Relaxed surfaces of MgBe2O3 (Imm2)

Miller indices refer to the conventional cell with roughly a = 2.8 Å, b = 8.7 Å, c = 4.1 Å. A slab's termination, or an adsorbate's site, needn't be the most stable one. Unless it was free, the lattice is the bulk crystal's, which may come from another functional.

A (100) slab (16 Be, 8 Mg and 24 O atoms), relaxed in r2SCAN:
48
Lattice="4.0549 0 0 0 8.5986 0 0 0 24.2842" pbc="T T F"
Mg 3.983 0 7.116
O 3.614 4.299 7.134
O 3.07 1.65 7.292
O 3.07 6.948 7.292
Be 3.976 2.86 7.513
Be 3.976 5.739 7.513
Mg 2.054 4.299 8.369
O 1.333 0 8.468
Be 2.088 1.463 8.599
Be 2.088 7.135 8.599
O 0.996 2.686 8.667
O 0.996 5.913 8.667
O 3.322 4.299 9.939
Mg 0.071 0 9.974
O 2.977 1.588 10.042
O 2.977 7.011 10.042
Be 0.017 2.83 10.06
Be 0.017 5.768 10.06
O 1.309 0 11.441
Be 2.046 1.466 11.438
O 0.931 2.695 11.44
Mg 2.052 4.299 11.388
O 0.931 5.904 11.44
Be 2.046 7.133 11.438
O 2.959 1.605 12.844
Be 0.019 2.833 12.847
O 3.336 4.299 12.843
Be 0.019 5.765 12.847
O 2.959 6.994 12.844
Mg 0.025 0 12.897
Be 2.044 1.469 14.225
O 0.95 2.711 14.242
O 0.95 5.887 14.242
Be 2.044 7.13 14.225
O 1.295 0 14.346
Mg 2.098 4.299 14.31
O 3.023 1.613 15.617
O 3.023 6.985 15.617
Be 0.061 2.836 15.685
Be 0.061 5.763 15.685
O 3.36 4.299 15.816
Mg 0.027 0 15.915
Be 1.949 1.439 16.771
Be 1.949 7.159 16.771
O 1.043 2.649 16.992
O 1.043 5.95 16.992
O 1.586 0 17.15
Mg 1.956 4.299 17.169

A (132) slab (16 Be, 8 Mg and 24 O atoms), relaxed in r2SCAN with the first 22 atoms held:
48
Lattice="4.9619 0 0 0.0235 6.9901 0 0 0 24.6982" pbc="T T F"
O 4.322 0.591 10.199
Be 4.173 2.286 10.196
Be 0.801 4.616 10.155
Mg 2.493 6.939 10.184
O 2.372 5.028 10.384
O 4.86 5.244 11.453
Mg 1.653 2.27 11.615
O 3.505 2.913 11.63
Be 3.356 4.608 11.627
Be 4.946 6.938 11.586
O 1.532 0.359 11.814
O 4.02 0.576 12.884
Be 4.106 2.269 13.017
Mg 0.836 4.592 13.046
O 2.689 5.235 13.061
Be 2.539 6.929 13.058
O 0.715 2.681 13.245
O 3.203 2.897 14.315
Be 3.289 4.591 14.447
O 1.848 0.566 14.492
Be 1.699 2.261 14.489
Mg 4.982 6.914 14.477
O 2.315 5.353 7.311
Mg 4.264 2.133 7.357
O 0.921 3.097 7.394
O 3.983 0.303 7.487
Be 1.04 4.61 7.622
Be 2.557 6.83 7.561
O 1.513 0.65 8.534
Be 1.61 2.341 8.688
Be 0.037 6.948 8.714
Mg 3.359 4.576 8.758
O 0.187 5.293 8.788
O 3.199 2.68 8.887
O 0.716 2.931 10.019
O 4.858 5.008 14.653
O 2.377 5.216 15.751
O 0.986 2.849 15.921
Be 0.857 4.55 15.946
Be 2.487 6.885 15.895
Mg 4.098 2.299 16.039
O 4.031 0.354 16.136
O 1.535 0.514 17.12
Be 1.784 2.069 17.085
Be 0.237 6.709 17.053
O 0.163 5.192 17.297
Mg 3.261 4.68 17.433
O 3.016 2.815 17.544
